Relaxed structures: P4/mmm Ba2Nb5O9(001) on Fm-3m TaN(100)

5 cells of Ba2Nb5O9(001) on 9 of TaN(100), with [2-10] along [011]; the film is strained by −0.1% and −0.1% in the plane and +0.2% along its normal. The learned potential PET-MAD placed the film on the substrate, for up to three pairs of terminations. DFT then relaxed up to 6 Å on each side of the interface, with the rest of the substrate held and the rest of the film rigid, and the same atoms of each slab alone.

The interface (10 Ba, 54 N, 25 Nb, 45 O and 54 Ta atoms), relaxed in r2SCAN+rVV10:
188
Lattice="9.3095 0 0 0 9.3095 0 0 0 38.4" pbc="T T F"
N 2.826 3.003 7.191
N 5.929 3.003 7.191
N 9.032 3.003 7.191
N 2.826 6.106 7.191
N 5.929 6.106 7.191
N 9.032 6.106 7.191
N 2.826 9.209 7.191
N 5.929 9.209 7.191
N 9.032 9.209 7.191
Ta 1.272 1.448 7.553
Ta 4.376 1.448 7.553
Ta 7.479 1.448 7.553
Ta 1.272 4.551 7.553
Ta 4.376 4.551 7.553
Ta 7.479 4.551 7.553
Ta 1.272 7.654 7.553
Ta 4.376 7.654 7.553
Ta 7.479 7.654 7.553
Ta 2.865 3.025 9.478
Ta 5.969 3.025 9.478
Ta 9.072 3.025 9.478
Ta 2.865 6.128 9.478
Ta 5.969 6.128 9.478
Ta 9.072 6.128 9.478
Ta 2.865 9.231 9.478
Ta 5.969 9.231 9.478
Ta 9.072 9.231 9.478
N 1.314 1.476 9.729
N 4.418 1.476 9.729
N 7.521 1.476 9.729
N 1.314 4.58 9.729
N 4.418 4.58 9.729
N 7.521 4.58 9.729
N 1.314 7.683 9.729
N 4.418 7.683 9.729
N 7.521 7.683 9.729
N 2.802 3.011 11.733
N 5.905 3.011 11.733
N 9.009 3.011 11.733
N 2.802 6.114 11.733
N 5.905 6.114 11.733
N 9.009 6.114 11.733
N 2.802 9.217 11.733
N 5.905 9.217 11.733
N 9.009 9.217 11.733
Ta 1.259 1.462 11.944
Ta 4.362 1.462 11.944
Ta 7.465 1.462 11.944
Ta 1.259 4.565 11.944
Ta 4.362 4.565 11.944
Ta 7.465 4.565 11.944
Ta 1.259 7.668 11.944
Ta 4.362 7.668 11.944
Ta 7.465 7.668 11.944
Ta 0.007 0.17 13.909
Ta 3.111 0.156 13.901
Ta 6.195 0.168 13.896
Ta 3.108 3.284 13.916
Ta 6.187 3.283 13.917
Ta 9.308 3.283 13.897
Ta 6.197 6.347 13.92
Ta 3.123 6.354 13.918
Ta 9.306 6.356 13.895
N 1.551 1.729 14.176
N 7.736 1.728 14.175
N 1.553 7.896 14.17
N 7.746 7.907 14.174
N 4.634 1.714 14.254
N 1.547 4.813 14.261
N 4.643 4.809 14.282
N 7.737 4.808 14.263
N 4.647 7.903 14.253
N 9.235 0.086 16.09
N 3.021 0.046 16.181
N 6.148 0.161 16.165
N 9.289 3.182 16.186
N 9.178 6.316 16.175
N 3.057 3.2 16.265
N 6.167 3.222 16.266
N 3.033 6.321 16.264
N 6.119 6.325 16.255
Ta 1.54 1.599 16.373
Ta 7.733 1.674 16.38
Ta 1.417 7.798 16.368
Ta 7.607 7.889 16.373
Ta 4.601 1.619 16.481
Ta 1.437 4.757 16.481
Ta 4.585 4.771 16.534
Ta 7.738 4.759 16.491
Ta 4.592 7.934 16.485
Ta 9.289 0.128 18.286
Ta 6.311 0.027 18.368
Ta 2.954 0.262 18.378
Ta 9.173 3.108 18.379
Ta 0.093 6.453 18.373
N 1.503 1.799 18.546
Ta 5.964 3.16 18.511
Ta 2.994 3.468 18.509
Ta 6.289 6.129 18.511
Ta 3.306 6.441 18.503
N 1.638 7.916 18.529
N 7.631 1.664 18.566
N 7.772 7.791 18.55
N 4.474 1.678 18.742
N 1.515 4.946 18.743
N 4.784 7.92 18.732
N 7.761 4.632 18.752
N 4.641 4.806 18.827
O 5.679 2.934 20.843
O 2.79 3.778 20.847
O 6.518 5.822 20.845
O 3.633 6.669 20.847
O 1.955 0.921 21.024
Nb 3.806 1.946 21.005
O 8.541 2.097 21.027
Nb 7.511 3.951 21.006
Nb 1.8 5.655 21.006
O 0.786 7.515 21.03
Nb 5.513 7.659 21.002
O 7.371 8.679 21.032
Nb 0.008 0.152 21.085
O 4.666 0.15 21.05
O 9.308 4.808 21.055
Nb 5.605 2.95 22.972
Nb 2.805 3.858 22.972
O 4.658 4.802 22.993
Nb 6.511 5.747 22.972
Nb 3.714 6.655 22.971
Nb 4.66 0.148 23.095
Nb 1.877 1.07 23.062
O 6.52 1.098 23.102
Nb 8.39 2.018 23.061
O 0.955 2.941 23.103
Nb 0.005 4.804 23.099
O 8.363 6.664 23.105
Nb 0.928 7.584 23.062
O 2.799 8.507 23.104
Nb 7.442 8.534 23.064
Nb 3.734 2.018 25.043
Nb 7.442 3.877 25.043
Nb 1.875 5.727 25.043
Nb 5.582 7.586 25.044
Nb 0.004 0.148 25.063
O 5.583 2.955 25.115
O 2.813 3.877 25.116
O 6.505 5.727 25.116
O 3.734 6.649 25.116
O 4.66 0.148 25.206
O 1.872 1.077 25.192
O 8.385 2.016 25.192
O 0.003 4.802 25.209
O 0.935 7.589 25.194
O 7.445 8.526 25.195
Ba 6.524 1.08 27.044
Ba 0.938 2.942 27.044
Ba 4.662 4.804 27.044
Ba 8.386 6.666 27.044
Ba 2.8 8.528 27.044
O 0.001 0.145 27.193
O 3.724 2.006 27.193
O 7.448 3.868 27.193
O 1.862 5.73 27.193
O 5.586 7.592 27.193
Nb 0.004 0.148 29.168
O 4.66 0.147 29.184
O 1.863 1.078 29.185
Nb 3.728 2.01 29.168
O 8.383 2.009 29.184
O 5.587 2.94 29.185
O 2.798 3.871 29.184
Nb 7.452 3.872 29.168
O 0.002 4.802 29.185
Nb 1.866 5.734 29.168
O 6.522 5.733 29.184
O 3.725 6.664 29.185
O 0.936 7.595 29.184
Nb 5.59 7.595 29.168
O 7.449 8.526 29.185
Ba 6.527 1.081 31.018
Ba 0.941 2.943 31.018
Ba 4.665 4.805 31.018
Ba 8.389 6.667 31.018
Ba 2.803 8.529 31.018
O 9.308 0.141 31.147
O 3.722 2.003 31.147
O 7.446 3.865 31.147
O 1.86 5.726 31.147
O 5.584 7.588 31.147

The strained slab of P4/mmm Ba2Nb5O9(001) alone (10 Ba, 25 Nb and 45 O atoms), relaxed in r2SCAN+rVV10:
80
Lattice="9.3095 0 0 0 9.3095 0 0 0 24" pbc="T T F"
O 1.663 0.874 6.93
O 8.18 1.804 6.93
O 5.387 2.735 6.93
O 2.594 3.666 6.93
O 9.111 4.598 6.93
O 6.318 5.528 6.93
O 3.525 6.459 6.93
O 0.732 7.39 6.93
O 7.249 8.321 6.93
O 4.457 9.252 6.93
Nb 3.525 1.804 7.027
Nb 7.249 3.666 7.027
Nb 1.664 5.528 7.027
Nb 5.387 7.39 7.027
Nb 9.111 9.252 7.027
Nb 1.664 0.874 8.978
Nb 8.179 1.805 8.977
Nb 5.388 2.736 8.977
Nb 2.594 3.667 8.977
Nb 9.111 4.597 8.977
Nb 6.318 5.528 8.977
Nb 3.525 6.459 8.978
Nb 0.732 7.39 8.978
Nb 7.249 8.321 8.978
Nb 4.456 9.252 8.978
O 6.318 0.873 9.062
O 0.732 2.735 9.062
O 4.456 4.597 9.062
O 8.18 6.459 9.062
O 2.594 8.321 9.062
Nb 3.525 1.804 11.018
Nb 7.248 3.666 11.018
Nb 1.663 5.528 11.018
Nb 5.386 7.389 11.018
Nb 9.11 9.251 11.018
O 1.663 0.873 11.126
O 8.18 1.804 11.126
O 5.386 2.735 11.126
O 2.595 3.666 11.126
O 9.11 4.597 11.126
O 6.318 5.528 11.126
O 3.525 6.459 11.126
O 0.733 7.39 11.126
O 7.248 8.321 11.126
O 4.457 9.252 11.126
Ba 6.321 0.875 13.003
Ba 0.735 2.737 13.003
Ba 4.459 4.598 13.003
Ba 8.183 6.46 13.003
Ba 2.597 8.322 13.003
O 3.521 1.801 13.152
O 7.245 3.663 13.152
O 1.659 5.525 13.152
O 5.383 7.387 13.152
O 9.107 9.249 13.152
O 1.66 0.873 15.143
Nb 3.524 1.804 15.127
O 8.18 1.804 15.143
O 5.384 2.735 15.143
O 2.594 3.666 15.143
Nb 7.248 3.666 15.127
O 9.108 4.597 15.143
Nb 1.662 5.528 15.127
O 6.318 5.527 15.143
O 3.522 6.459 15.143
O 0.733 7.389 15.143
Nb 5.386 7.39 15.127
O 7.246 8.321 15.143
O 4.456 9.251 15.143
Nb 9.11 9.252 15.127
Ba 6.324 0.876 16.977
Ba 0.738 2.738 16.977
Ba 4.462 4.6 16.977
Ba 8.185 6.462 16.977
Ba 2.6 8.324 16.977
O 3.519 1.797 17.106
O 7.243 3.659 17.106
O 1.657 5.521 17.106
O 5.381 7.383 17.106
O 9.104 9.245 17.106

The interface (10 Ba, 54 N, 25 Nb, 45 O and 54 Ta atoms), relaxed in r2SCAN+rVV10:
188
Lattice="9.3095 0 0 0 9.3095 0 0 0 38.4" pbc="T T F"
N 2.826 3.003 6.84
N 5.929 3.003 6.84
N 9.032 3.003 6.84
N 2.826 6.106 6.84
N 5.929 6.106 6.84
N 9.032 6.106 6.84
N 2.826 9.209 6.84
N 5.929 9.209 6.84
N 9.032 9.209 6.84
Ta 1.272 1.448 7.201
Ta 4.376 1.448 7.201
Ta 7.479 1.448 7.201
Ta 1.272 4.551 7.201
Ta 4.376 4.551 7.201
Ta 7.479 4.551 7.201
Ta 1.272 7.654 7.201
Ta 4.376 7.654 7.201
Ta 7.479 7.654 7.201
Ta 2.865 3.025 9.127
Ta 5.969 3.025 9.127
Ta 9.072 3.025 9.127
Ta 2.865 6.128 9.127
Ta 5.969 6.128 9.127
Ta 9.072 6.128 9.127
Ta 2.865 9.231 9.127
Ta 5.969 9.231 9.127
Ta 9.072 9.231 9.127
N 1.314 1.476 9.378
N 4.418 1.476 9.378
N 7.521 1.476 9.378
N 1.314 4.58 9.378
N 4.418 4.58 9.378
N 7.521 4.58 9.378
N 1.314 7.683 9.378
N 4.418 7.683 9.378
N 7.521 7.683 9.378
N 2.802 3.011 11.381
N 5.905 3.011 11.381
N 9.009 3.011 11.381
N 2.802 6.114 11.381
N 5.905 6.114 11.381
N 9.009 6.114 11.381
N 2.802 9.217 11.381
N 5.905 9.217 11.381
N 9.009 9.217 11.381
Ta 1.259 1.462 11.592
Ta 4.362 1.462 11.592
Ta 7.465 1.462 11.592
Ta 1.259 4.565 11.592
Ta 4.362 4.565 11.592
Ta 7.465 4.565 11.592
Ta 1.259 7.668 11.592
Ta 4.362 7.668 11.592
Ta 7.465 7.668 11.592
Ta 0.041 0.094 13.542
Ta 3.156 0.092 13.541
Ta 6.25 0.094 13.547
Ta 0.041 3.204 13.545
Ta 3.15 3.203 13.543
Ta 6.252 3.201 13.544
Ta 0.047 6.303 13.544
Ta 3.147 6.3 13.546
Ta 6.25 6.305 13.546
N 1.583 1.642 13.85
N 4.684 1.641 13.883
N 7.78 1.642 13.886
N 1.577 4.747 13.886
N 4.681 4.745 13.893
N 7.783 4.749 13.885
N 1.579 7.846 13.888
N 4.681 7.845 13.887
N 7.783 7.845 13.885
N 9.262 0.043 15.834
N 3.052 0.056 15.837
N 9.255 3.145 15.836
N 3.04 3.151 15.836
N 6.14 0.059 15.866
N 6.173 3.149 15.873
N 3.053 6.245 15.877
N 6.16 6.256 15.851
N 9.26 6.272 15.866
Ta 1.493 1.6 16.024
Ta 4.61 1.61 16.074
Ta 7.707 1.599 16.082
Ta 1.504 4.714 16.075
Ta 4.608 4.699 16.081
Ta 7.724 4.702 16.074
Ta 1.507 7.802 16.081
Ta 4.602 7.814 16.077
Ta 7.714 7.828 16.07
Ta 6.297 0.039 18.02
Ta 0.016 0.097 17.97
Ta 3.113 0.084 17.967
Ta 0.038 3.205 17.97
Ta 3.136 3.175 17.966
Ta 6.168 3.213 18.027
Ta 9.303 6.219 18.016
Ta 3.158 6.344 18.034
Ta 6.222 6.303 17.966
N 1.571 1.639 18.324
N 4.677 1.605 18.422
N 7.776 1.657 18.43
N 1.6 4.732 18.44
N 7.745 4.714 18.433
N 1.546 7.839 18.427
N 7.815 7.807 18.437
N 4.697 7.872 18.448
N 4.653 4.764 18.453
Ba 4.403 0.604 21.312
Ba 8.064 2.36 21.319
Ba 2.452 4.325 21.322
Ba 0.699 7.987 21.315
O 1.568 1.462 21.393
O 5.39 3.306 21.368
O 9.069 5.284 21.376
Ba 6.242 6.115 21.362
O 3.372 6.986 21.363
O 7.084 9.005 21.372
O 9.016 0.546 23.303
Nb 1.578 1.486 23.284
O 6.227 1.486 23.341
O 3.445 2.422 23.286
Nb 5.298 3.346 23.289
O 0.642 3.353 23.294
O 7.171 4.288 23.296
O 4.38 5.2 23.286
Nb 9.024 5.207 23.292
O 1.575 6.14 23.339
Nb 3.441 7.074 23.286
O 8.08 7.08 23.288
O 5.291 7.988 23.28
O 2.518 8.924 23.297
Nb 7.164 8.93 23.288
O 1.579 1.485 25.287
O 5.304 3.356 25.283
O 9.017 5.218 25.286
O 3.447 7.061 25.28
O 7.148 8.925 25.283
Ba 4.37 0.554 25.386
Ba 8.091 2.413 25.386
Ba 2.507 4.279 25.387
Ba 6.231 6.139 25.394
Ba 0.647 8.001 25.385
O 9.024 0.553 27.307
O 6.231 1.484 27.305
O 3.438 2.415 27.307
O 0.645 3.346 27.305
O 7.162 4.277 27.307
O 4.369 5.208 27.305
O 1.576 6.139 27.307
O 8.093 7.07 27.305
O 5.3 8.001 27.307
O 2.507 8.932 27.305
Nb 1.577 1.485 27.414
Nb 5.301 3.347 27.414
Nb 9.025 5.209 27.414
Nb 3.439 7.071 27.414
Nb 7.163 8.933 27.414
O 4.369 0.553 29.367
O 8.093 2.415 29.367
O 2.507 4.277 29.367
O 6.231 6.139 29.367
O 0.645 8.001 29.367
Nb 9.025 0.554 29.478
Nb 6.235 1.48 29.476
Nb 3.439 2.416 29.478
Nb 0.649 3.342 29.476
Nb 7.163 4.278 29.478
Nb 4.373 5.204 29.476
Nb 1.577 6.14 29.478
Nb 8.097 7.066 29.476
Nb 5.301 8.002 29.478
Nb 2.511 8.927 29.476
Nb 1.58 1.492 31.417
Nb 5.304 3.354 31.417
Nb 9.028 5.216 31.417
Nb 3.442 7.078 31.417
Nb 7.166 8.94 31.417
O 9.023 0.556 31.533
O 6.232 1.488 31.535
O 3.437 2.418 31.533
O 0.646 3.35 31.535
O 7.161 4.28 31.533
O 4.37 5.212 31.535
O 1.575 6.142 31.533
O 8.094 7.074 31.535
O 5.299 8.004 31.533
O 2.508 8.936 31.535

The strained slab of P4/mmm Ba2Nb5O9(001) alone (10 Ba, 25 Nb and 45 O atoms), relaxed in r2SCAN+rVV10:
80
Lattice="9.3095 0 0 0 9.3095 0 0 0 24" pbc="T T F"
O 1.444 1.386 6.921
O 5.167 3.248 6.921
O 8.891 5.11 6.921
O 3.305 6.972 6.921
O 7.029 8.834 6.921
Ba 4.238 0.458 6.981
Ba 7.962 2.32 6.981
Ba 2.377 4.182 6.981
Ba 6.1 6.043 6.981
Ba 0.515 7.905 6.981
O 8.892 0.456 8.858
Nb 1.445 1.388 8.875
O 6.1 1.388 8.858
O 3.306 2.318 8.858
O 0.514 3.249 8.858
Nb 5.169 3.25 8.875
O 7.03 4.18 8.858
O 4.238 5.111 8.858
Nb 8.892 5.112 8.875
O 1.444 6.042 8.858
Nb 3.307 6.974 8.875
O 7.962 6.973 8.858
O 5.168 7.904 8.858
O 2.376 8.835 8.858
Nb 7.031 8.835 8.875
O 1.444 1.388 10.854
O 5.168 3.249 10.854
O 8.892 5.111 10.854
O 3.306 6.973 10.854
O 7.03 8.835 10.854
Ba 4.238 0.456 11.019
Ba 7.962 2.318 11.019
Ba 2.376 4.18 11.019
Ba 6.1 6.042 11.019
Ba 0.514 7.904 11.019
O 8.892 0.456 12.883
O 6.099 1.387 12.882
O 3.306 2.317 12.883
O 0.513 3.249 12.882
O 7.03 4.179 12.883
O 4.237 5.111 12.882
O 1.444 6.041 12.883
O 7.961 6.972 12.882
O 5.168 7.903 12.883
O 2.375 8.834 12.882
Nb 1.446 1.387 12.991
Nb 5.169 3.249 12.991
Nb 8.893 5.111 12.991
Nb 3.307 6.973 12.991
Nb 7.031 8.835 12.991
O 4.237 0.455 14.944
O 7.961 2.317 14.944
O 2.376 4.179 14.944
O 6.099 6.041 14.944
O 0.514 7.903 14.944
Nb 8.893 0.457 15.054
Nb 6.103 1.382 15.053
Nb 3.307 2.318 15.054
Nb 0.518 3.244 15.053
Nb 7.031 4.18 15.054
Nb 4.242 5.106 15.053
Nb 1.445 6.042 15.054
Nb 7.965 6.968 15.053
Nb 5.169 7.904 15.054
Nb 2.38 8.83 15.053
Nb 1.448 1.394 16.994
Nb 5.172 3.256 16.994
Nb 8.896 5.118 16.994
Nb 3.31 6.98 16.994
Nb 7.034 8.842 16.994
O 8.891 0.458 17.11
O 6.1 1.39 17.112
O 3.305 2.32 17.11
O 0.514 3.252 17.112
O 7.029 4.182 17.11
O 4.238 5.114 17.112
O 1.443 6.044 17.11
O 7.962 6.976 17.112
O 5.167 7.906 17.11
O 2.376 8.838 17.112
